Relaxed structures from a DFT study of interstitial H in amorphous InGaZnO4 of low density (5.24 g/cm³)

They can include metastable forms and reference structures, such as a clean host or a free molecule. Learned potentials proposed many of the starting structures, and made any amorphous part.

A periodic cell (Ga24HIn24O96Zn24, charge +1), relaxed in r2SCAN:
169
Lattice="13.4327 0 0 0 13.4327 0 0 0 13.4327" pbc="T T T"
O 3.096 0.308 0.023
O 3.819 6.218 0.164
O 1.717 2.828 0.304
Zn 7.324 3.863 0.499
Zn 7.225 12.404 0.505
Ga 3.429 2.073 0.56
In 5.777 6.872 0.705
In 1.484 9.939 0.928
O 13.121 5.094 1.021
In 9.626 6.383 1.048
O 9.978 8.409 1.011
O 12.803 9.535 1.109
Ga 8.502 9.417 1.317
In 4.212 12.645 1.448
Ga 0.993 3.924 1.615
O 7.207 8.129 1.635
O 3.262 10.717 1.559
O 8.16 5.231 1.736
In 13.024 7.256 1.688
Zn 2.955 6.597 1.826
O 4.255 1.409 2.041
O 7.024 2.822 2.134
O 1.534 7.872 2.235
O 6.445 13.14 2.153
O 2.264 4.862 2.51
Zn 11.723 4.232 2.578
O 11.198 6.138 2.564
Ga 5.973 1.501 2.682
O 13.233 3.031 2.72
O 4.708 7.364 2.68
O 8.438 10.598 2.697
Ga 12.523 10.106 2.857
O 5.598 10.367 2.879
Ga 6.097 8.612 3.011
O 0.862 10.632 3.115
O 10.187 3.347 3.23
Ga 3.814 10.567 3.324
In 8.15 4.033 3.442
O 12.42 8.316 3.528
O 3.48 12.421 3.527
O 11.271 11.116 3.648
In 6.948 11.766 3.666
Zn 1.425 8.825 3.909
O 9.293 8.031 4.019
O 0.094 0.182 4.108
Ga 10.947 7.281 4.05
Zn 1.487 12.248 4.115
Ga 0.087 2.014 4.242
Zn 2.1 4.503 4.35
In 9.578 10.123 4.429
O 5.865 1.246 4.498
O 7.05 5.282 4.645
O 3.377 9.284 4.552
Zn 11.906 12.687 4.625
Ga 10.309 2.258 4.694
O 6.35 8.26 4.789
O 1.657 2.706 4.873
O 10.327 0.411 4.967
Zn 7.862 7.011 5
In 4.451 7.436 4.968
Zn 4.361 13.355 5.002
O 8.508 2.666 5.104
O 4.081 5.392 5.259
O 8.357 11.643 5.263
O 12.055 2.574 5.35
O 5.646 11.931 5.355
O 1.155 5.62 5.69
O 0.978 8.809 5.726
Ga 7.036 1.843 5.781
O 11.351 6.798 5.777
O 2.102 11.71 5.899
Zn 5.931 4.886 6.111
In 13.316 7.188 6.145
O 10.292 9.605 6.313
O 12.316 11.901 6.423
O 3.627 0.772 6.549
Ga 7.022 12.026 6.524
Ga 9.53 0.208 6.6
Zn 1.973 1.946 6.581
In 2.656 9.777 6.635
O 7.674 0.399 6.771
O 8.445 6.786 6.786
O 6.001 2.958 6.873
In 2.832 5.514 6.894
O 3.557 7.729 7.002
Zn 10.048 7.783 7.006
O 0.499 1.002 7.349
Ga 11.044 10.935 7.277
In 0.694 12.277 7.294
In 12.285 2.267 7.421
O 10.104 1.818 7.458
Ga 4.488 2.124 7.526
O 3.102 3.385 7.557
O 9.987 12.369 7.875
O 5.784 5.644 7.964
Zn 3.615 12.898 8.142
O 1.129 10.181 8.188
O 3.921 10.913 8.176
O 7.034 11.35 8.159
O 13.123 7.517 8.254
O 12.894 3.94 8.561
In 7.471 7.005 8.554
O 2.258 5.759 8.832
O 11.532 9.969 8.789
Zn 6.326 4.074 8.933
O 4.501 1.033 8.996
Ga 9.168 2.206 9.005
O 9.479 7.971 8.976
O 5.998 8.35 9.033
Ga 13.214 9.216 8.962
Zn 5.666 10.251 9.018
O 1.81 12.69 9.042
In 4.173 7.368 9.075
Zn 8.358 12.15 9.201
In 0.158 5.779 9.265
O 12.136 1.571 9.479
Zn 2.92 4.049 9.47
O 7.513 2.74 9.584
Zn 10.941 13.383 9.595
Zn 0.37 0.45 9.748
In 2.48 10.71 9.815
O 9.065 0.486 9.905
Ga 10.12 9.427 9.904
O 12.47 12.37 9.995
O 10.083 3.354 10.106
Ga 11.909 3.406 10.121
O 4.812 3.872 10.164
O 8.18 5.774 10.162
O 3.337 8.912 10.335
O 11.819 5.529 10.413
O 9.242 10.948 10.436
In 10.014 6.579 10.713
O 0.214 9.559 10.734
O 2.364 2.752 10.759
O 6.053 10.992 10.794
In 4.381 1.93 10.874
O 3.83 6.456 10.959
Zn 8.415 4.12 11.068
H 1.916 6.119 11.187
O 0.938 6.199 11.23
O 3.283 12.102 11.242
O 10.623 8.47 11.365
O 5.802 0.549 11.509
In 7.801 1.15 11.512
Ga 5.089 12.289 11.611
O 0.789 0.673 11.684
O 12.924 3.431 11.724
In 12.723 11.273 11.673
Zn 0.609 8.06 11.912
Ga 1.034 2.476 11.988
Ga 3.653 8.013 12.042
In 4.632 4.895 12.097
Ga 9.299 11.374 12.233
Ga 1.975 12.866 12.333
Zn 6.248 9.964 12.42
O 8.088 2.902 12.463
In 12.386 5.37 12.479
O 10.245 5.607 12.668
O 11.004 10.976 12.749
O 8.528 12.994 12.681
O 4.492 2.908 12.796
O 5.289 8.425 12.781
O 2.139 8.569 12.919
O 0.925 11.497 12.926
O 6.463 5.322 12.96
O 12.602 7.39 13.069
Zn 11.315 8.999 13.145
O 8.021 10.414 13.256
O 5.459 11.805 13.373

A periodic cell (Ga24HIn24O96Zn24, charge +1), relaxed in HSE06:
169
Lattice="13.4327 0 0 0 13.4327 0 0 0 13.4327" pbc="T T T"
O 3.083 0.296 0.051
O 3.787 6.236 0.144
O 1.727 2.824 0.305
Zn 7.332 3.865 0.499
Zn 7.222 12.399 0.515
Ga 3.436 2.062 0.556
In 5.732 6.899 0.693
In 1.487 9.938 0.929
O 13.109 5.071 1.005
In 9.65 6.362 1.039
O 9.944 8.382 0.996
O 12.81 9.535 1.086
Ga 8.478 9.395 1.309
In 4.205 12.642 1.459
Ga 0.979 3.908 1.603
O 7.179 8.117 1.628
O 3.251 10.724 1.575
O 8.223 5.19 1.727
In 13.033 7.24 1.68
Zn 2.952 6.58 1.84
O 4.278 1.399 2.025
O 7.028 2.813 2.137
O 1.521 7.858 2.235
O 6.455 13.124 2.172
O 2.221 4.862 2.52
Zn 11.71 4.208 2.556
O 11.214 6.129 2.562
Ga 5.987 1.489 2.683
O 13.23 3.018 2.715
O 4.696 7.358 2.677
O 8.43 10.568 2.692
Ga 12.517 10.099 2.826
O 5.589 10.346 2.894
Ga 6.081 8.591 3.01
O 0.852 10.622 3.101
O 10.187 3.308 3.21
Ga 3.813 10.565 3.333
In 8.166 4.011 3.43
O 12.42 8.314 3.493
O 3.483 12.417 3.53
O 11.267 11.097 3.628
In 6.95 11.734 3.659
Zn 1.406 8.829 3.906
Ga 10.968 7.276 4.044
O 9.319 8.027 4.031
O 0.077 0.164 4.072
Zn 1.481 12.242 4.096
Ga 0.068 1.988 4.231
Zn 1.976 4.503 4.346
In 9.584 10.111 4.417
O 5.87 1.262 4.496
O 3.369 9.287 4.562
Zn 11.897 12.665 4.615
Ga 10.313 2.239 4.681
O 7.115 5.256 4.654
O 6.35 8.244 4.781
O 1.628 2.696 4.857
O 10.333 0.401 4.981
Zn 7.875 7.005 5.004
In 4.454 7.478 5.012
Zn 4.386 13.362 4.994
O 8.524 2.65 5.098
O 8.35 11.606 5.238
O 12.048 2.565 5.345
O 4.138 5.457 5.314
O 5.668 11.941 5.346
O 1.167 5.632 5.72
O 0.981 8.785 5.729
Ga 7.049 1.84 5.775
O 11.376 6.811 5.772
O 2.074 11.693 5.89
Zn 5.969 4.894 6.115
In 13.322 7.185 6.18
O 10.295 9.62 6.305
O 12.322 11.895 6.425
O 3.637 0.776 6.542
Ga 7.048 12.022 6.506
Ga 9.55 0.229 6.618
Zn 1.989 1.953 6.561
In 2.624 9.782 6.643
O 7.696 0.391 6.749
O 8.439 6.822 6.8
O 6.017 2.948 6.867
In 2.855 5.521 6.898
O 3.552 7.765 7.038
Zn 10.048 7.8 7.001
O 0.488 1.009 7.272
Ga 11.047 10.938 7.276
In 0.692 12.304 7.272
In 12.298 2.276 7.412
O 10.12 1.826 7.477
Ga 4.5 2.13 7.509
O 3.119 3.389 7.537
O 10.003 12.378 7.878
O 5.833 5.65 7.972
O 7.05 11.365 8.146
Zn 3.609 12.924 8.145
O 1.132 10.185 8.217
O 3.919 10.935 8.171
O 13.135 7.524 8.272
O 12.879 3.95 8.55
In 7.483 7.009 8.569
O 2.24 5.739 8.816
O 11.529 9.972 8.786
O 4.495 1.061 8.991
Ga 9.179 2.209 9.017
Zn 6.339 4.089 8.953
O 9.488 7.976 8.985
O 6.008 8.357 9.03
Ga 13.211 9.226 8.985
Zn 5.686 10.268 9.003
O 1.788 12.701 9.02
In 4.178 7.414 9.089
Zn 8.382 12.145 9.196
In 0.155 5.779 9.265
O 12.165 1.568 9.461
Zn 2.926 4.041 9.454
O 7.535 2.757 9.587
Zn 10.946 13.402 9.618
Zn 0.358 0.419 9.798
In 2.507 10.736 9.796
O 9.061 0.495 9.916
Ga 10.125 9.429 9.91
O 10.11 3.335 10.118
Ga 11.93 3.397 10.114
O 12.446 12.376 10.079
O 4.814 3.891 10.175
O 8.204 5.782 10.175
O 3.314 8.93 10.339
O 11.826 5.533 10.414
O 9.233 10.938 10.447
In 10.03 6.586 10.709
O 2.373 2.752 10.754
O 0.148 9.546 10.765
O 6.015 11.008 10.793
In 4.392 1.955 10.864
O 3.832 6.474 10.947
Zn 8.462 4.112 11.067
H 1.914 6.137 11.16
O 0.941 6.209 11.212
O 3.265 12.125 11.238
O 10.609 8.466 11.368
O 5.8 0.565 11.49
In 7.801 1.147 11.523
Ga 5.073 12.313 11.614
O 0.801 0.687 11.709
O 12.943 3.438 11.71
In 12.711 11.255 11.723
Zn 0.594 8.051 11.922
Ga 1.052 2.486 11.989
Ga 3.631 8.018 12.042
In 4.617 4.91 12.099
Ga 9.288 11.368 12.242
Zn 6.233 9.975 12.407
Ga 1.967 12.867 12.354
O 8.082 2.897 12.457
In 12.377 5.359 12.474
O 10.253 5.602 12.658
O 8.517 12.99 12.681
O 4.465 2.919 12.782
O 5.268 8.439 12.77
O 10.984 10.965 12.765
O 2.124 8.586 12.915
O 0.919 11.502 12.944
O 6.417 5.326 13.006
O 12.593 7.366 13.082
Zn 11.294 8.98 13.153
O 8.005 10.411 13.259
O 5.446 11.836 13.373

A periodic cell (Ga24HIn24O96Zn24, charge +1), relaxed in r2SCAN:
169
Lattice="13.4327 0 0 0 13.4327 0 0 0 13.4327" pbc="T T T"
O 3.848 6.323 0.097
O 1.736 2.784 0.44
Zn 7.255 12.39 0.549
Ga 3.466 2.083 0.607
Zn 7.371 3.893 0.582
In 5.76 7.022 0.717
O 9.977 8.382 0.925
In 1.516 9.965 0.863
O 13.352 5.249 0.956
In 9.698 6.342 0.979
O 12.845 9.591 1.059
Ga 8.519 9.395 1.302
In 4.242 12.651 1.444
O 3.3 10.727 1.515
In 13.103 7.293 1.629
Ga 1.042 3.992 1.668
O 7.232 8.136 1.696
O 8.355 5.136 1.781
Zn 2.991 6.601 1.818
O 4.271 1.38 2.082
O 7.022 2.812 2.19
O 1.603 7.936 2.175
O 6.455 13.117 2.17
O 11.262 6.107 2.506
O 2.351 4.892 2.559
Ga 5.98 1.48 2.736
O 13.212 3.118 2.714
Zn 11.675 4.227 2.687
O 4.721 7.378 2.696
O 8.474 10.609 2.656
Ga 12.557 10.129 2.808
O 5.627 10.349 2.879
Ga 6.118 8.599 3.083
O 0.893 10.654 3.084
O 10.166 3.251 3.244
Ga 3.832 10.555 3.29
O 12.429 8.325 3.445
In 8.173 3.986 3.502
O 3.514 12.4 3.532
O 11.285 11.112 3.601
In 6.976 11.742 3.683
Zn 1.453 8.849 3.866
O 0.087 0.187 4.028
Ga 10.985 7.26 3.984
O 9.311 7.982 3.973
Zn 1.504 12.27 4.083
Ga 0.077 2.02 4.188
Zn 2.236 4.493 4.402
In 9.619 10.074 4.376
O 5.892 1.192 4.545
O 3.389 9.289 4.524
O 7.028 5.253 4.628
Zn 11.923 12.678 4.59
Ga 10.299 2.188 4.713
O 1.666 2.683 4.791
O 6.357 8.213 4.845
O 10.323 0.356 4.99
Zn 7.881 6.967 4.986
In 4.425 7.435 5.027
Zn 4.385 13.268 5.073
O 8.526 2.64 5.207
O 12.044 2.55 5.315
O 4.027 5.388 5.312
O 8.398 11.555 5.254
O 5.708 11.884 5.382
O 11.404 6.717 5.686
O 0.994 8.777 5.677
O 1.169 5.539 5.777
Ga 7.04 1.791 5.851
O 2.091 11.706 5.871
Zn 5.893 4.841 6.071
In 13.344 7.17 6.129
O 10.408 9.463 6.219
O 12.328 11.831 6.352
Zn 1.962 1.869 6.49
Ga 7.104 11.949 6.549
Ga 9.574 0.127 6.642
O 3.627 0.68 6.608
In 2.652 9.789 6.609
O 7.713 0.336 6.802
H 0.14 4.623 6.776
O 8.482 6.703 6.766
O 5.954 2.913 6.9
In 2.854 5.305 7.038
Zn 10.102 7.671 6.952
O 3.611 7.852 6.984
O 0.448 0.953 7.229
Ga 11.053 10.842 7.168
In 0.672 12.265 7.256
In 12.329 2.336 7.393
O 3.018 3.286 7.424
O 10.234 1.644 7.608
Ga 4.405 2.112 7.562
O 13.073 4.361 7.595
O 9.925 12.174 7.784
O 5.756 5.655 7.897
O 1.103 10.14 8.134
O 7.011 11.142 8.115
O 12.923 7.534 8.228
O 3.841 10.951 8.235
Zn 3.489 12.925 8.275
In 7.473 6.982 8.508
Zn 6.322 4.051 8.835
O 2.198 6.009 8.817
O 11.54 10.081 8.817
O 9.486 7.959 8.921
Ga 13.181 9.213 8.927
Zn 5.533 10.182 8.946
In 4.171 7.369 9.004
O 4.299 1.104 9.096
Ga 9.156 1.95 9.064
In 0.026 5.748 9.148
O 6.021 8.32 9.087
O 1.627 12.64 9.105
O 12.672 2.184 9.432
O 7.573 2.745 9.445
Zn 7.717 11.977 9.636
Zn 10.474 12.637 9.622
Zn 0.273 0.551 9.753
In 2.381 10.647 9.848
O 8.768 0.249 9.898
Ga 10.115 9.406 9.855
O 8.253 5.706 10.077
O 11.705 5.147 10.204
O 12.235 12.691 10.227
O 5.129 3.951 10.323
O 3.387 8.898 10.312
O 9.312 10.999 10.432
O 9.983 2.819 10.483
Ga 11.725 3.241 10.555
Zn 2.457 5.151 10.592
In 10.058 6.514 10.656
O 0.274 9.627 10.68
O 6.172 11.18 10.71
In 4.303 2.164 10.876
O 3.936 6.421 10.927
O 2.377 3.296 11.012
Zn 8.298 4.028 10.953
O 0.735 6.104 11.121
O 3.311 12.067 11.195
O 10.7 8.415 11.262
O 5.744 0.667 11.463
O 1.022 0.833 11.577
In 7.77 1.155 11.578
Ga 5.077 12.414 11.581
In 12.75 11.331 11.655
Zn 0.677 7.99 11.778
Ga 3.672 7.985 12.026
Ga 1.074 2.596 12.094
O 12.825 3.36 12.06
In 4.873 4.92 12.162
Ga 9.336 11.377 12.283
Ga 2.048 12.924 12.272
O 7.885 2.955 12.447
In 12.538 5.44 12.436
Zn 6.235 10.071 12.382
O 10.394 5.625 12.597
O 5.315 8.503 12.705
O 11.038 10.936 12.72
O 8.55 12.992 12.723
O 2.139 8.61 12.822
O 4.532 2.961 12.885
O 0.962 11.578 12.868
O 12.651 7.472 13.013
O 6.6 5.465 13.113
Zn 11.345 8.98 13.086
O 8.035 10.397 13.23
O 5.497 11.836 13.311
O 3.185 0.32 13.42

A periodic cell (Ga24HIn24O96Zn24, charge +1), relaxed in HSE06:
169
Lattice="13.4327 0 0 0 13.4327 0 0 0 13.4327" pbc="T T T"
O 3.179 0.311 0.003
O 3.831 6.333 0.075
O 1.748 2.786 0.442
Ga 3.473 2.075 0.6
Zn 7.383 3.878 0.574
Zn 7.253 12.364 0.567
In 5.734 7.031 0.709
O 13.37 5.254 0.939
O 9.946 8.351 0.91
In 1.522 9.964 0.862
In 9.728 6.316 0.973
O 12.859 9.607 1.035
Ga 8.5 9.368 1.304
In 4.237 12.649 1.449
O 3.291 10.737 1.526
In 13.117 7.286 1.62
Ga 1.037 3.987 1.663
O 7.204 8.126 1.698
O 8.41 5.093 1.763
Zn 2.988 6.593 1.819
O 4.293 1.368 2.063
O 7.028 2.795 2.189
O 1.595 7.933 2.17
O 6.459 13.095 2.189
O 11.274 6.095 2.508
O 2.333 4.891 2.562
O 8.473 10.587 2.649
Ga 5.992 1.464 2.737
O 13.21 3.115 2.706
Zn 11.659 4.206 2.688
O 4.707 7.364 2.68
Ga 12.555 10.132 2.778
O 5.617 10.326 2.899
Ga 6.088 8.571 3.082
O 0.885 10.653 3.075
O 10.16 3.218 3.237
Ga 3.829 10.557 3.295
O 12.426 8.327 3.403
In 8.18 3.964 3.486
O 3.517 12.399 3.533
O 11.286 11.101 3.586
In 6.976 11.706 3.681
Zn 1.438 8.86 3.859
O 0.077 0.188 4.008
Ga 11.001 7.262 3.974
O 9.33 7.982 3.983
Zn 1.497 12.272 4.07
Ga 0.068 2.016 4.181
Zn 2.214 4.5 4.403
In 9.629 10.069 4.364
O 5.893 1.21 4.544
O 3.377 9.29 4.524
O 7.067 5.228 4.625
Zn 11.918 12.669 4.584
Ga 10.297 2.176 4.714
O 1.653 2.684 4.778
O 6.334 8.182 4.838
O 10.327 0.352 5.007
Zn 7.882 6.96 4.988
In 4.406 7.466 5.075
Zn 4.407 13.274 5.067
O 8.532 2.633 5.203
O 8.392 11.523 5.236
O 12.038 2.549 5.314
O 4.023 5.428 5.344
O 5.729 11.895 5.375
O 11.423 6.743 5.681
O 0.997 8.751 5.675
Ga 7.048 1.791 5.848
O 1.168 5.535 5.803
O 2.062 11.697 5.869
Zn 5.905 4.845 6.06
In 13.352 7.163 6.151
O 10.4 9.484 6.214
O 12.331 11.829 6.358
Zn 1.973 1.863 6.468
Ga 7.126 11.951 6.535
O 3.632 0.672 6.609
In 2.618 9.799 6.61
Ga 9.59 0.146 6.663
O 7.729 0.332 6.784
H 0.145 4.627 6.796
O 8.469 6.735 6.776
O 5.953 2.901 6.893
Zn 10.09 7.692 6.942
In 2.848 5.276 7.048
O 3.613 7.914 7.01
O 0.438 0.96 7.179
Ga 11.052 10.849 7.169
In 0.667 12.288 7.247
In 12.34 2.341 7.387
O 3.026 3.273 7.412
O 10.248 1.652 7.623
Ga 4.411 2.102 7.551
O 13.078 4.364 7.608
O 9.941 12.188 7.792
O 5.783 5.659 7.884
O 1.101 10.15 8.148
O 7.015 11.166 8.109
O 12.947 7.547 8.236
O 3.832 10.967 8.243
Zn 3.478 12.942 8.292
In 7.47 6.985 8.519
Zn 6.328 4.06 8.825
O 2.196 6.008 8.803
O 11.529 10.077 8.813
O 9.48 7.964 8.928
Ga 13.178 9.23 8.938
Zn 5.542 10.193 8.921
In 4.151 7.404 9.013
O 4.301 1.125 9.098
Ga 9.175 1.953 9.081
In 0.02 5.763 9.148
O 6.01 8.321 9.072
O 1.604 12.65 9.095
O 12.67 2.177 9.42
O 7.607 2.776 9.411
Zn 7.715 11.975 9.644
Zn 10.47 12.626 9.641
Zn 0.246 0.538 9.797
In 2.387 10.66 9.837
O 8.766 0.26 9.92
Ga 10.112 9.402 9.858
O 8.258 5.727 10.097
O 11.708 5.154 10.194
O 5.164 3.959 10.341
O 3.354 8.901 10.32
O 12.217 12.685 10.29
O 9.308 10.992 10.447
O 10.007 2.82 10.489
Ga 11.743 3.25 10.545
Zn 2.45 5.167 10.587
In 10.063 6.513 10.657
O 0.249 9.641 10.691
O 6.161 11.19 10.712
In 4.328 2.183 10.868
Zn 8.312 4.013 10.928
O 3.938 6.427 10.916
O 2.397 3.309 11.017
O 0.725 6.118 11.107
O 3.304 12.084 11.188
O 10.694 8.405 11.256
O 5.753 0.67 11.454
O 1.033 0.845 11.593
In 7.777 1.135 11.608
Ga 5.072 12.424 11.583
In 12.745 11.325 11.697
Zn 0.67 8.006 11.783
O 12.851 3.377 12.039
Ga 3.662 7.978 12.031
Ga 1.096 2.608 12.093
In 4.868 4.925 12.163
Ga 9.33 11.363 12.298
Ga 2.047 12.929 12.28
O 7.894 2.941 12.432
In 12.552 5.445 12.432
Zn 6.225 10.074 12.377
O 10.423 5.631 12.591
O 5.307 8.502 12.697
O 11.027 10.92 12.727
O 8.55 12.978 12.742
O 2.137 8.619 12.824
O 4.519 2.963 12.873
O 0.964 11.587 12.877
O 12.653 7.468 13.022
Zn 11.326 8.959 13.09
O 6.562 5.452 13.153
O 8.026 10.386 13.239
O 5.488 11.848 13.312

A periodic cell (Ga24HIn24O96Zn24, charge -1), relaxed in r2SCAN:
169
Lattice="13.4327 0 0 0 13.4327 0 0 0 13.4327" pbc="T T T"
O 3.059 0.295 0.107
O 3.725 6.263 0.136
O 1.785 2.864 0.377
H 10.875 3.28 0.38
Zn 7.197 12.382 0.45
Zn 7.224 3.887 0.502
Ga 3.466 2.051 0.618
In 5.658 6.999 0.696
O 13.177 5.098 0.853
O 9.903 8.386 0.915
In 1.449 9.952 0.861
In 9.623 6.366 0.988
O 12.758 9.634 0.953
Ga 8.441 9.402 1.262
In 4.217 12.618 1.443
O 3.244 10.698 1.502
Ga 0.96 3.951 1.646
In 13.002 7.167 1.608
O 7.167 8.124 1.65
O 8.266 5.124 1.701
Zn 2.904 6.619 1.843
Zn 11.498 3.911 1.964
O 4.265 1.368 2.107
O 7.02 2.785 2.101
O 1.472 7.924 2.137
O 6.455 13.09 2.103
O 11.198 6.037 2.436
O 13.136 2.969 2.564
O 2.125 4.977 2.576
O 4.651 7.394 2.638
Ga 6.003 1.447 2.667
Ga 12.468 10.107 2.719
O 8.435 10.562 2.656
O 5.579 10.349 2.857
Ga 6.05 8.59 3.037
O 0.806 10.648 3.023
O 10.147 3.237 3.139
O 12.337 8.302 3.349
Ga 3.781 10.531 3.263
In 8.162 3.978 3.428
O 3.483 12.386 3.509
O 11.247 11.094 3.596
In 6.951 11.739 3.639
Zn 1.342 8.843 3.833
Ga 10.95 7.171 3.938
O 0.047 0.181 3.993
O 9.29 7.946 3.966
Zn 1.453 12.265 4.016
Ga 0.058 2.031 4.122
Zn 2.137 4.589 4.441
In 9.584 10.046 4.375
O 6.001 1.098 4.459
O 3.295 9.262 4.46
Ga 10.34 2.248 4.638
O 6.997 5.22 4.575
Zn 11.902 12.654 4.593
O 1.658 2.711 4.679
O 6.312 8.211 4.795
Zn 7.828 6.938 4.913
O 10.372 0.42 5.024
Zn 4.405 13.291 5.001
O 8.562 2.661 5.126
In 4.388 7.458 5.077
O 3.951 5.421 5.18
O 8.375 11.579 5.198
O 12.066 2.604 5.281
O 5.678 11.862 5.352
O 0.85 8.855 5.638
O 11.374 6.769 5.68
Ga 7.072 1.831 5.77
O 2.064 11.736 5.809
O 1.213 5.569 5.897
Zn 5.864 4.862 6.073
In 13.355 7.139 6.115
O 10.264 9.544 6.279
Zn 2.076 1.94 6.377
O 12.323 11.832 6.37
O 3.745 0.774 6.532
In 2.562 9.833 6.541
Ga 7.09 12.016 6.479
Ga 9.591 0.294 6.67
O 5.992 2.97 6.717
O 8.386 6.702 6.71
O 7.731 0.383 6.752
Zn 10.02 7.685 6.933
O 3.512 8.011 6.946
O 0.539 1.003 7.056
In 3.004 5.335 7.064
Ga 11.022 10.889 7.215
In 0.686 12.331 7.218
In 12.367 2.261 7.326
O 3.076 3.307 7.408
Ga 4.539 2.222 7.536
O 10.177 1.855 7.584
O 5.314 5.943 7.657
O 10.053 12.367 7.847
O 7.109 11.345 8.117
Zn 3.659 12.997 8.135
O 12.944 7.588 8.171
O 1.091 10.225 8.168
O 3.952 11.03 8.159
In 7.281 6.9 8.402
O 12.89 3.932 8.484
O 2.167 6.079 8.769
O 11.473 10.021 8.803
In 4.158 7.465 8.927
O 9.448 7.881 8.868
Ga 13.161 9.256 8.927
O 1.825 12.747 8.944
O 4.436 1.172 9.034
O 6.02 8.402 9.031
Zn 5.689 10.306 8.956
In 0.026 5.844 9.131
Ga 9.329 2.102 9.217
Zn 8.435 12.135 9.165
O 12.289 1.509 9.373
Zn 11.086 13.288 9.584
O 7.602 2.373 9.65
In 2.508 10.773 9.728
Zn 0.467 0.446 9.775
Ga 10.052 9.316 9.84
O 9.258 0.321 9.994
O 8.061 5.699 9.959
Ga 12.045 3.322 10.071
O 12.615 12.373 10.124
O 11.684 5.427 10.271
O 3.309 8.952 10.255
O 9.135 10.811 10.392
O 10.272 3.063 10.507
O 5.362 4.018 10.484
Zn 7.268 4.086 10.546
Zn 2.45 5.261 10.518
In 9.87 6.441 10.57
O 0.122 9.485 10.717
O 6.024 11.093 10.733
In 4.464 2.215 10.816
O 3.933 6.499 10.902
O 2.595 3.415 11.005
O 0.769 6.122 11.127
O 3.253 12.107 11.221
O 10.482 8.326 11.306
In 7.753 1.142 11.432
O 5.726 0.65 11.517
O 1.175 0.927 11.522
Ga 5.051 12.389 11.555
O 13.027 3.434 11.663
In 12.711 11.156 11.733
Zn 0.631 7.95 11.809
Ga 3.608 8.066 11.938
Ga 1.234 2.697 12.005
Ga 9.222 11.353 12.145
In 4.64 4.905 12.227
In 12.473 5.426 12.299
Zn 6.174 10.031 12.333
Ga 2.001 12.93 12.315
O 8.027 3.013 12.364
Zn 9.889 3.528 12.471
O 10.221 5.534 12.57
O 8.481 12.994 12.621
O 5.217 8.499 12.725
O 10.912 10.924 12.674
O 2.098 8.617 12.817
O 4.593 2.893 12.933
O 0.904 11.607 12.915
O 12.551 7.413 13.016
Zn 11.24 8.941 13.037
O 6.456 5.436 13.074
O 7.952 10.424 13.219
O 5.418 11.832 13.306
